Relaxed structures from a DFT study of these cases:
- an inhibitor layer of trimethoxy(propyl)silane (bound by Si(nPr)(OMe)3 + H* → SiC5H13O2* + CH4O) on amorphous WO3 with 4.1 OH per nm² (a model of tungsten's native oxide)
- a full inhibitor layer of trimethoxy(propyl)silane (bound by Si(nPr)(OMe)3 + H* → SiC5H13O2* + CH4O) on amorphous WO3 with 4.1 OH per nm² (a model of tungsten's native oxide)

They can include metastable forms and reference structures, such as a clean host or a free molecule. Learned potentials proposed many of the starting structures, and made any amorphous part.

A slab (C20H54O83Si4W24), relaxed in r2SCAN+rVV10 with the first 41 atoms held:
185
Lattice="13 0 0 -6.5 11.2583 0 0 0 30" pbc="T T F"
O 9.265 6.312 6
O 4.03 7.802 6.834
O 5.083 1.396 6.901
O 6.802 7.093 6.995
W 8.525 6.497 7.505
O 9.619 2.319 7.848
W 5.19 7.299 7.954
O -4.59 11.031 8.09
O 8.461 4.839 8.161
O -3.351 7.589 8.39
W 5.209 1.922 8.495
O -0.436 8.037 8.541
O 4.078 3.421 8.591
O 6.772 2.964 8.651
O 0 2.267 8.779
O 4.562 5.848 8.786
O 1.914 5.646 9.039
W 8.707 3.062 9.056
O 5.324 8.605 9.173
O 6.236 0.538 9.312
O -2.498 9.727 9.434
O 3.776 1.086 9.534
O 7.17 6.813 9.628
W -1.751 8.041 9.59
W 3.143 4.679 9.686
W -3.952 10.958 9.659
O -5.116 9.355 10.006
O -2.032 6.262 10.066
O 8.383 1.628 10.191
O 9.856 3.882 10.182
O 2.038 3.284 10.321
W 0.402 2.379 10.408
O 1.269 0.734 10.642
W 6.707 8.163 10.662
O -0.513 4.042 10.75
W 7.045 0.512 11.014
O 11.819 1.503 11.228
O 2.555 7.682 11.188
O 1.342 10.29 11.179
O 3.686 5.254 11.291
O -0.996 8.367 11.286
O 5.673 9.824 11.311
W -1.934 4.93 11.449
O 5.287 7.28 11.623
O 5.353 0.174 11.739
O -3.511 10.349 11.811
O 9.195 5.73 11.95
O 7.739 7.931 12.216
W 5.104 11.234 12.2
O -1.018 6.098 12.449
W 3.583 7.051 12.372
O 7.243 1.63 12.527
O 3.185 1.62 12.668
O 3.444 11.009 12.683
O 10.549 3.763 12.782
W 3.901 0.106 12.948
O 0.618 2.916 12.872
W -0.703 8.148 13.192
W 8.738 6.766 13.304
O 1.011 8.782 13.258
O 2.324 6.048 13.442
O -2.743 7.675 13.398
O 3.623 8.476 13.539
O 12.6 0.001 13.652
O -1.402 9.659 13.719
O 7.173 5.946 13.987
O 4.582 5.868 14.07
O 5.287 0.92 14.22
O 6.097 3.493 14.26
W 6.786 1.891 14.356
W 2.372 9.771 14.385
O 7.919 0.021 14.488
O 8.597 2.818 14.509
W 0.72 3.285 14.568
O 9.576 5.436 14.563
O -3.7 10.841 14.623
O 10.878 1.803 14.734
O 2.64 3.434 14.67
W 10.134 3.718 14.736
O -0.974 4.039 14.792
O -0.467 7.219 14.78
O 8.244 8.197 14.941
H 0.041 6.385 14.969
W 2.986 5.259 15.066
O 3.985 10.479 15.273
O 1.091 5.054 15.398
W 6.018 5.47 15.396
O 0.421 1.763 15.483
W 11.747 0.513 15.608
W -4.645 9.766 15.684
O 1.869 8.956 15.785
O 6.725 10.37 15.987
O 4.445 4.587 16.084
H -0.053 10.034 16.079
O 6.807 1.799 16.277
O 2.887 6.598 16.339
O 6.022 6.928 16.279
H -1.617 9.269 16.328
H 7.261 3.573 16.547
O 10.119 3.68 16.601
O 7.168 4.546 16.556
H -1.781 6.387 16.554
C -0.874 9.925 16.781
H -3.482 6.602 17.013
H 4.584 8.782 16.988
O -1.474 11.182 17.074
O 11.473 0.864 17.259
O -3.916 9.54 17.333
C -2.458 6.552 17.394
H 0.335 7.421 17.456
H 8.88 0.798 17.602
Si 5.963 1.174 17.562
O -0.513 3.688 17.651
H -0.502 9.455 17.697
H 3.832 2.208 17.85
H 1.765 10.402 17.85
H -2.194 7.503 17.856
Si -2.072 3.967 18.02
Si 2.589 6.864 17.96
C 4.375 8.947 18.044
H 0.712 2.108 18.145
H 0.425 5.794 18.065
H 5.06 3.398 18.165
H 4.253 10.015 18.224
C 8.353 0.137 18.296
H 1.43 3.731 18.308
C 0.778 6.813 18.251
C 4.794 2.357 18.359
O -2.353 5.533 18.382
O 3.171 8.296 18.434
C 0.522 3.139 18.45
O 7.077 0.671 18.641
H 5.398 5.891 18.552
H 7.77 6.469 18.599
H 5.223 8.581 18.627
O 3.34 5.653 18.772
Si -4.325 9.619 18.973
H 8.18 3.108 19.076
O -5.184 10.986 19.084
H 8.938 0.049 19.213
H 10.409 1.936 19.258
C 4.637 5.809 19.332
O 7.669 8.404 19.331
H -2.035 10.257 19.387
H 12.438 0.454 19.462
C 10.308 3.004 19.467
H 0.272 3.153 19.516
C 7.978 7.025 19.517
C 0.308 7.295 19.629
H -0.78 7.192 19.673
H 0.533 8.361 19.744
H 9.025 6.872 19.789
H -2.303 8.596 19.848
C 4.637 2.104 19.87
C 8.873 3.344 19.891
H 4.854 4.933 19.945
C -2.741 9.599 19.905
H 2.492 1.951 19.969
H 4.683 6.701 19.965
C -6.252 11.225 20.004
H 4.769 1.042 20.098
H 8.797 4.422 20.056
H 3.082 3.6 20.167
H 10.987 3.216 20.305
H 7.342 6.641 20.317
C 3.287 2.556 20.412
H 5.452 2.608 20.397
H 6.38 10.29 20.432
H 0.742 5.445 20.675
H 0.6 0.622 20.804
C 0.912 6.519 20.793
H 1.992 6.669 20.861
H 8.425 1.523 20.98
C 8.449 2.6 21.15
C -2.876 10.015 21.375
H -3.298 11.024 21.431
H 3.233 2.44 21.498
H 7.453 2.903 21.479
H -0.815 10.64 21.603
H 0.471 6.827 21.743
H -3.587 9.357 21.887
H 9.146 2.799 21.969
H -1.114 8.97 22.077
C -1.533 9.979 22.094
H -1.626 10.291 23.136

A slab (C10H30O79Si2W24), relaxed in r2SCAN+rVV10 with the first 41 atoms held:
145
Lattice="13 0 0 -6.5 11.2583 0 0 0 30" pbc="T T F"
O 9.265 6.312 6
O 4.03 7.802 6.834
O 5.083 1.396 6.901
O 6.802 7.093 6.995
W 8.525 6.497 7.505
O 9.619 2.319 7.848
W 5.19 7.299 7.954
O -4.59 11.031 8.09
O 8.461 4.839 8.161
O -3.351 7.589 8.39
W 5.209 1.922 8.495
O -0.436 8.037 8.541
O 4.078 3.421 8.591
O 6.772 2.964 8.651
O 0 2.267 8.779
O 4.562 5.848 8.786
O 1.914 5.646 9.039
W 8.707 3.062 9.056
O 5.324 8.605 9.173
O 6.236 0.538 9.312
O -2.498 9.727 9.434
O 3.776 1.086 9.534
O 7.17 6.813 9.628
W -1.751 8.041 9.59
W 3.143 4.679 9.686
W -3.952 10.958 9.659
O -5.116 9.355 10.006
O -2.032 6.262 10.066
O 8.383 1.628 10.191
O 9.856 3.882 10.182
O 2.038 3.284 10.321
W 0.402 2.379 10.408
O 1.269 0.734 10.642
W 6.707 8.163 10.662
O -0.513 4.042 10.75
W 7.045 0.512 11.014
O 11.819 1.503 11.228
O 2.555 7.682 11.188
O 1.342 10.29 11.179
O 3.686 5.254 11.291
O -0.996 8.367 11.286
O 5.671 9.827 11.31
W -1.929 4.949 11.437
O 5.26 7.301 11.635
O 5.385 0.175 11.757
O -3.49 10.372 11.784
O 9.236 5.722 11.973
O 7.738 7.873 12.191
W 5.106 11.235 12.206
O -1.002 6.103 12.434
W 3.574 7.049 12.38
O 7.285 1.647 12.535
O 3.238 1.661 12.59
O 3.447 11.006 12.716
O 0.593 2.652 12.784
O 10.6 3.74 12.78
W 3.884 0.134 12.945
W -0.698 8.197 13.175
W 8.788 6.787 13.337
O -2.71 7.724 13.304
O 1.021 8.795 13.296
O 2.287 6.087 13.523
O 3.599 8.48 13.553
O -1.368 9.71 13.722
O 6.094 11.226 13.657
O 7.233 5.909 14.008
O 4.584 5.858 14.054
O 5.293 0.973 14.229
W 6.8 1.917 14.344
O 6.128 3.524 14.257
O 2.581 3.552 14.332
W 2.387 9.808 14.407
O 7.921 0.032 14.482
O 8.684 2.882 14.53
W 0.749 3.143 14.455
O 9.701 5.467 14.54
O -3.699 10.912 14.539
O -0.743 4.18 14.634
W 10.237 3.708 14.682
O 11.029 1.863 14.783
H -0.783 6.282 14.849
O -0.532 7.218 14.763
O 8.282 8.165 14.854
W 2.993 5.274 15.082
O 3.966 10.518 15.318
W 6.034 5.528 15.37
O 0.523 1.695 15.474
W -4.63 9.771 15.608
W 11.807 0.468 15.689
O 1.848 8.97 15.809
O 1.311 4.544 15.969
O 4.392 4.638 16.086
H 2.249 7.574 16.109
O 6.717 10.394 16.06
O 6.957 1.862 16.234
O 2.712 6.684 16.201
O 6.014 7.001 16.212
H -1.331 10.797 16.335
H 0.599 5.043 16.446
H 7.108 3.573 16.542
O 10.44 3.872 16.535
H -0.481 9.262 16.539
O 7.072 4.554 16.571
H 4.288 1.988 16.78
O -3.762 9.58 17.061
C -0.796 10.168 17.053
O -0.771 5.647 17.244
O 11.487 0.891 17.302
H -3.494 6.814 17.51
H 0.542 7.204 17.537
O 0.36 10.819 17.575
Si 6.895 1.172 17.753
Si -2.124 4.844 17.799
C 4.248 1.847 17.865
H -1.478 9.911 17.865
H 8.561 5.451 18.031
C -0.327 6.772 18.028
H 3.69 0.934 18.089
H 9.267 1.391 18.142
H -1.112 7.527 18.08
H -0.162 2.831 18.213
C 9.496 5.985 18.231
H 3.73 2.703 18.3
O 5.55 1.782 18.436
C 8.376 1.652 18.724
H 8.398 2.743 18.831
H -0.055 6.454 19.038
O -1.701 3.956 19.084
C -0.462 3.252 19.176
H -4.714 8.287 19.226
H 0.322 3.921 19.539
C -3.528 6.53 19.666
H 7.336 6.883 19.71
H -0.592 2.433 19.881
H -2.611 7.087 19.88
C 8.264 7.428 19.899
H 1.843 11.163 19.992
C 8.452 0.987 20.106
H 10.605 0.913 20.233
H 9.46 5.691 20.367
H 7.607 1.318 20.717
C 9.763 1.294 20.817
H 9.903 2.371 20.932
H 8.236 7.8 20.925
H 9.8 0.833 21.806
